Relaxed surfaces of ZrTe2Br5 (C2/m)

Miller indices refer to the conventional cell with roughly a = 13.8 Å, b = 11.4 Å, c = 9.8 Å, beta = 130.3°. A slab's termination, or an adsorbate's site, needn't be the most stable one. Unless it was free, the lattice is the bulk crystal's, which may come from another functional.

A (100) slab (30 Br, 12 Te and 6 Zr atoms), relaxed in r2SCAN+rVV10:
48
Lattice="9.548 0 0 0 11.3396 0 0 0 28.733" pbc="T T F"
Br 8.738 3.75 7.524
Br 8.738 7.59 7.524
Br 8.925 0 7.6
Br 2.389 1.99 8.286
Br 2.389 9.35 8.286
Te 2.953 5.67 8.671
Zr 9.508 2.103 9.275
Zr 9.508 9.236 9.275
Te 4.774 3.774 9.351
Te 4.774 7.566 9.351
Te 6.594 5.67 10.025
Br 7.088 1.828 10.276
Br 7.088 9.512 10.276
Br 0.684 0 10.922
Br 0.592 3.742 11.113
Br 0.592 7.598 11.113
Br 3.695 1.916 12.546
Br 3.695 9.424 12.546
Br 3.648 5.67 12.704
Br 6.753 3.811 13.44
Br 6.753 7.528 13.44
Te 7.264 0 13.686
Te 9.084 1.89 14.366
Zr 4.31 3.565 14.366
Zr 4.31 7.775 14.366
Te 9.084 9.45 14.366
Te 1.356 0 15.047
Br 1.867 3.811 15.293
Br 1.867 7.528 15.293
Br 4.973 5.67 16.029
Br 4.926 1.916 16.187
Br 4.926 9.424 16.187
Br 8.028 3.742 17.62
Br 8.028 7.598 17.62
Br 7.937 0 17.811
Br 1.533 1.828 18.457
Br 1.533 9.512 18.457
Te 2.027 5.67 18.708
Te 3.847 3.774 19.382
Te 3.847 7.566 19.382
Zr 8.661 2.103 19.458
Zr 8.661 9.236 19.458
Te 5.667 5.67 20.062
Br 6.231 1.99 20.447
Br 6.231 9.35 20.447
Br 9.244 0 21.133
Br 9.431 3.75 21.209
Br 9.431 7.59 21.209

A (11-1) slab (20 Br, 8 Te and 4 Zr atoms), relaxed in r2SCAN+rVV10:
32
Lattice="9.2205 0 0 3.1762 8.1286 0 0 0 28.2941" pbc="T T F"
Br 8.371 0.948 7.478
Br 6.026 8.063 7.486
Br 1.641 3.406 8.757
Zr 1.142 0.941 9.056
Te 5.382 2.71 9.184
Te 7.241 4.683 9.313
Br 3.641 6.502 9.884
Br 9.261 7.149 9.926
Br 2.945 0.789 11.081
Br 8.616 1.526 11.148
Te 4.865 3.088 11.808
Zr 11.027 7.115 11.839
Te 6.745 5.076 11.919
Br 10.694 4.661 12.388
Br 3.881 7.198 13.501
Br 9.414 8.107 13.522
Br 8.407 2.965 14.772
Br 4.719 3.874 14.793
Br 7.127 6.411 15.906
Te 11.076 5.997 16.375
Zr 6.794 3.957 16.455
Te 3.735 7.984 16.486
Br 6.028 1.418 17.147
Br 2.479 2.154 17.213
Br 8.56 3.923 18.368
Br 4.959 4.57 18.41
Te 10.579 6.389 18.981
Te 9.262 0.234 19.11
Zr 4.282 2.003 19.238
Br 6.959 7.666 19.537
Br 6.273 1.996 20.816
Br 2.574 3.009 20.808

A (110) slab (20 Br, 8 Te and 4 Zr atoms), relaxed in r2SCAN+rVV10:
32
Lattice="9.2205 0 0 5.4238 7.8579 0 0 0 28.9734" pbc="T T F"
Br 4.453 1.846 7.434
Br 5.454 5.286 7.603
Br 11.047 5.676 7.597
Zr 3.382 3.894 8.457
Br 10.472 2.401 8.927
Te 7.262 7.162 9.42
Te 7.799 4.616 10.166
Br 7.492 0.398 10.649
Br 3.919 4.185 10.891
Te 3.684 0.257 11.166
Te 9.612 5.565 11.939
Br 9.916 2.482 12.594
Zr 7.9 0.887 13.107
Br 5.965 6.711 13.219
Br 6.24 2.772 13.414
Br 11.61 6.964 13.971
Br 3.034 0.894 15.002
Br 8.404 5.086 15.56
Br 8.679 1.147 15.754
Zr 6.744 6.971 15.866
Br 4.728 5.376 16.379
Te 5.033 2.293 17.035
Te 10.961 7.601 17.808
Br 10.725 3.673 18.083
Br 7.153 7.46 18.325
Te 6.846 3.242 18.808
Te 7.383 0.696 19.554
Br 4.172 5.457 20.047
Zr 11.262 3.964 20.516
Br 3.597 2.182 21.377
Br 9.19 2.572 21.371
Br 10.191 6.011 21.539

A (111) slab (30 Br, 12 Te and 6 Zr atoms), relaxed in r2SCAN+rVV10:
48
Lattice="8.7271 0 0 2.6513 14.585 0 0 0 28.8283" pbc="T T F"
Br 6.635 0.382 7.542
Br 10.41 11.335 7.661
Br 3.923 14.04 8.976
Br 9.288 3.137 9.062
Zr 10 13.284 9.239
Te 8.858 6.268 9.574
Te 8.905 8.964 10.019
Br 7.664 12.637 10.035
Br 3.836 1.835 10.346
Te 2.646 6.002 10.444
Zr 1.413 1.422 10.874
Te 2.701 8.737 10.918
Br 7.485 0.657 11.176
Br 2.237 11.666 11.315
Br 5.622 7.813 11.663
Br 6.405 4.263 11.828
Br 4.572 14.116 12.639
Br 1.149 3.11 12.772
Br 7.898 10.417 13.245
Br 8.717 6.804 13.464
Zr 6.077 6.022 13.6
Te 7.451 13.558 13.673
Br 3.622 5.657 14.095
Te 4.754 1.621 14.168
Br 2.385 9.297 14.734
Te 9.98 13.333 14.661
Te 7.283 1.396 15.155
Zr 8.657 8.932 15.228
Br 6.017 8.151 15.365
Br 6.836 4.538 15.584
Br 4.858 11.844 16.057
Br 1.435 0.839 16.189
Br 8.329 10.692 17.001
Br 9.112 7.141 17.166
Br 3.77 3.288 17.514
Br 7.249 14.297 17.652
Te 3.307 6.217 17.91
Zr 4.594 13.533 17.954
Te 3.361 8.953 18.384
Br 10.898 13.119 18.483
Br 7.07 2.317 18.793
Te 5.829 5.99 18.81
Te 5.876 8.686 19.254
Zr 4.734 1.67 19.589
Br 5.446 11.817 19.766
Br 2.084 0.914 19.853
Br 4.324 3.619 21.167
Br 8.099 14.572 21.287

A (31-1) slab (30 Br, 12 Te and 6 Zr atoms), relaxed in r2SCAN+rVV10:
48
Lattice="9.2205 0 0 -1.549 14.7428 0 0 0 29.2508" pbc="T T F"
Br 7.586 2.521 7.591
Br -0.894 14.55 8.951
Te 7.813 5.988 9.388
Br 4.634 14.342 9.581
Zr 7.855 1.451 9.858
Te 7.363 8.623 9.994
Br 1.394 11.719 10.167
Br 0.77 3.174 10.328
Br 6.938 11.665 10.852
Br 6.326 2.998 11.191
Br 3.73 8.727 11.334
Zr -0.243 13.284 11.311
Te 0.454 5.918 11.351
Br 3.098 0.432 11.555
Te -0.028 8.603 11.932
Br 8.705 0.369 12.274
Br 5.993 6.298 12.997
Te 4.001 12.92 13.25
Br 0.043 12.413 13.681
Br 2.392 6.157 13.755
Zr 4.116 8.173 13.786
Te 5.032 0.718 13.975
Br 6.089 9.841 14.001
Br 8.45 3.811 14.409
Br 2.398 9.696 14.842
Br 4.759 3.666 15.25
Te 5.816 12.789 15.276
Zr 6.732 5.335 15.465
Br -0.765 7.35 15.495
Br 1.584 1.094 15.57
Te 6.847 0.587 16.001
Br 4.855 7.209 16.254
Br 2.143 13.138 16.977
Te 1.656 4.904 17.319
Br 7.749 13.076 17.696
Zr 1.87 0.223 17.94
Br 7.118 4.78 17.917
Te 1.173 7.589 17.899
Br 4.522 10.509 18.059
Br 3.91 1.842 18.398
Br 0.857 10.333 18.923
Br 0.233 1.788 19.084
Te 3.485 4.885 19.257
Zr 2.993 12.057 19.393
Br 4.665 13.908 19.67
Te 3.034 7.519 19.863
Br 0.972 13.7 20.3
Br 3.262 10.986 21.66

A (201) slab (40 Br, 16 Te and 8 Zr atoms), relaxed in r2SCAN+rVV10 with the first 18 atoms held:
64
Lattice="11.3396 0 0 5.6698 14.7476 0 0 0 28.1952" pbc="T T F"
Zr 3.564 5.775 12.465
Zr 7.775 5.775 12.465
Br 5.67 6.957 13.808
Br 9.426 6.969 13.971
Br 13.253 6.969 13.971
Br 9.48 13.536 14.031
Br 13.199 13.536 14.031
Te 1.889 1.289 14.098
Te 9.451 1.289 14.098
Te 11.34 3.235 14.101
Te 5.67 14.09 14.094
Br 3.81 3.79 14.165
Br 7.53 3.79 14.165
Br 7.583 10.357 14.225
Br 15.096 10.357 14.225
Br 11.34 10.369 14.387
Zr 9.234 11.55 15.73
Zr 13.445 11.55 15.73
Br 2.085 2.13 7.734
Br 9.254 2.13 7.734
Br 9.412 13.476 7.884
Br 13.267 13.476 7.884
Br 5.67 13.713 7.901
Zr 2.109 0.128 9.225
Zr 9.23 0.128 9.225
Br 11.34 1.188 10.664
Te 11.34 12.34 10.683
Br 3.742 7.762 10.79
Br 7.598 7.762 10.79
Te 11.34 8.437 10.775
Te 9.437 10.403 10.776
Te 13.242 10.403 10.776
Br 3.744 1.084 10.959
Br 7.595 1.084 10.959
Br 7.487 12.749 10.973
Br 15.192 12.749 10.973
Br 1.901 4.528 11.062
Br 9.438 4.528 11.062
Br 5.67 4.638 11.111
Te 5.67 5.039 17.141
Br 11.34 12.744 17.068
Te 3.778 6.98 17.23
Te 7.562 6.98 17.23
Br 1.785 4.506 17.299
Br 9.555 4.506 17.299
Te 5.67 8.928 17.262
Br 7.591 12.749 17.266
Br 15.088 12.749 17.266
Br 9.41 9.567 17.514
Br 13.269 9.567 17.514
Br 3.762 1.392 17.605
Br 7.578 1.392 17.605
Br 11.34 1.297 17.903
Zr 2.12 2.644 19.059
Zr 9.22 2.644 19.059
Te 11.34 10.868 20.3
Br 3.717 4.023 20.445
Br 7.622 4.023 20.445
Br 11.34 3.618 20.544
Te 9.423 12.807 20.499
Te 13.256 12.807 20.499
Te 11.34 14.705 20.714
Br 2.213 0.683 20.931
Br 9.127 0.683 20.931

A (10-1) slab (30 Br, 12 Te and 6 Zr atoms), relaxed in r2SCAN+rVV10:
48
Lattice="11.3396 0 0 0 10.1295 0 0 0 29.2126" pbc="T T F"
Br 1.989 8.831 7.573
Br 9.351 8.831 7.573
Te 0 6.015 8.132
Br 0 1.551 8.951
Br 3.717 1.785 9.027
Br 7.623 1.785 9.027
Zr 2.122 10.112 9.802
Zr 9.218 10.112 9.802
Te 1.903 5.23 9.905
Te 9.436 5.23 9.905
Br 3.749 8.417 10.771
Br 7.591 8.417 10.771
Br 0 8.62 10.778
Te 0 4.376 11.625
Br 1.885 1.211 12.171
Br 9.455 1.211 12.171
Br 3.789 4.389 12.23
Br 7.551 4.389 12.23
Te 5.67 0.935 12.734
Br 5.67 7.102 13.844
Br 1.896 7.261 13.869
Br 9.444 7.261 13.869
Te 3.769 0.437 14.606
Te 7.57 0.437 14.606
Zr 3.548 5.502 14.606
Zr 7.791 5.502 14.606
Br 1.896 3.743 15.344
Br 9.444 3.743 15.344
Br 5.67 3.902 15.368
Te 5.67 10.069 16.479
Br 3.789 6.615 16.983
Br 7.551 6.615 16.983
Br 1.885 9.792 17.042
Br 9.455 9.792 17.042
Te 0 6.628 17.587
Br 0 2.383 18.434
Br 3.749 2.586 18.441
Br 7.591 2.586 18.441
Te 1.903 5.773 19.307
Te 9.436 5.773 19.307
Zr 2.122 0.891 19.411
Zr 9.218 0.891 19.411
Br 3.717 9.219 20.185
Br 7.623 9.219 20.185
Br 0 9.453 20.262
Te 0 4.988 21.081
Br 1.989 2.173 21.64
Br 9.351 2.173 21.64

A (021) slab (30 Br, 12 Te and 6 Zr atoms), relaxed in r2SCAN+rVV10 with the first 20 atoms held:
48
Lattice="9.2205 0 0 -0.6204 13.2543 0 0 0 28.4978" pbc="T T F"
Br 8.679 1.666 11.653
Br 5.564 12.22 11.968
Br 3.036 1.035 12.061
Br -0.079 11.588 12.377
Te 3.563 9.913 12.761
Br 7.081 8.323 13.077
Br 4.675 5.536 13.505
Te 1.729 8.13 13.661
Zr 7.305 13.194 13.674
Br 8.386 4.821 13.968
Br 6.258 1.643 14.53
Zr 6.719 6.525 14.824
Te 3.074 11.588 14.837
Br 0.749 0.928 14.993
Br 6.943 11.395 15.42
Te 1.24 9.805 15.737
Br 4.882 8.13 16.121
Br 2.388 5.429 16.436
Br 8.46 7.499 16.53
Br 5.965 4.798 16.845
Br 3.581 5.645 7.691
Br 0.005 5.715 7.73
Te 7.309 3.27 8.401
Br 1.709 1.956 8.685
Br 7.901 12.363 8.926
Te 5.448 1.544 9.38
Zr 1.896 6.497 9.389
Br 2.408 11.677 9.494
Br 0.444 8.49 9.95
Zr 1.241 0.03 10.276
Te 6.753 5.075 10.296
Br 3.952 7.728 10.501
Br 1.54 4.847 11.217
Te 4.932 3.311 11.35
Te 0.492 3.153 17.148
Br 3.884 1.617 17.281
Br 0.852 11.99 17.997
Te 7.892 1.389 18.201
Zr 4.183 6.434 18.221
Br 4.359 11.228 18.548
Br 2.395 8.041 19.004
Te -0.024 4.92 19.118
Zr 2.907 13.221 19.109
Br 6.123 7.355 19.572
Br 3.715 4.508 19.813
Te 7.335 3.194 20.097
Br 5.419 0.749 20.768
Br 1.842 0.819 20.807

A (22-1) slab (30 Br, 12 Te and 6 Zr atoms), relaxed in r2SCAN+rVV10:
48
Lattice="8.7271 0 0 0.6555 14.5276 0 0 0 27.2693" pbc="T T F"
Br 7.692 0.871 7.518
Br 4.496 6.878 7.665
Te 1.607 3.747 7.927
Br 7.357 4.833 7.903
Te 4.137 2.778 8.276
Br 9.045 7.974 8.437
Zr 6.684 7.199 8.908
Br 5.967 9.678 9.322
Br 8.893 12.116 9.376
Br 5.591 13.856 9.785
Zr 8.055 14.443 9.847
Te 1.532 4.666 10.438
Br 1.282 0.664 10.458
Br 6.84 2.425 10.767
Te 4.046 3.627 10.836
Br 6.555 6.411 11.272
Br 2.91 7.928 11.749
Te 5.481 10.863 12.186
Br 2.543 12.049 12.268
Te 7.996 9.925 12.503
Br 8.105 13.897 12.586
Zr 2.006 14.454 13.104
Br 3.771 0.679 13.211
Br 0.528 2.4 13.611
Br 3.483 4.697 13.659
Br 8.967 6.419 14.058
Zr 2.661 7.171 14.165
Br 5.289 7.729 14.683
Te 5.398 11.7 14.766
Br 2.124 9.577 15.001
Te 7.913 10.762 15.084
Br 1.757 13.697 15.52
Br 6.184 0.687 15.997
Te 8.692 3.471 16.433
Br 5.898 4.673 16.503
Te 2.479 2.432 16.831
Br 2.729 6.434 16.811
Zr 5.339 7.182 17.422
Br 7.803 7.769 17.484
Br 4.501 9.509 17.894
Br 7.427 11.948 17.947
Zr 6.71 14.427 18.362
Br 4.349 13.651 18.832
Te 8.602 4.32 18.993
Te 2.404 3.351 19.342
Br 5.382 2.264 19.366
Br 8.243 0.22 19.604
Br 5.047 6.226 19.751
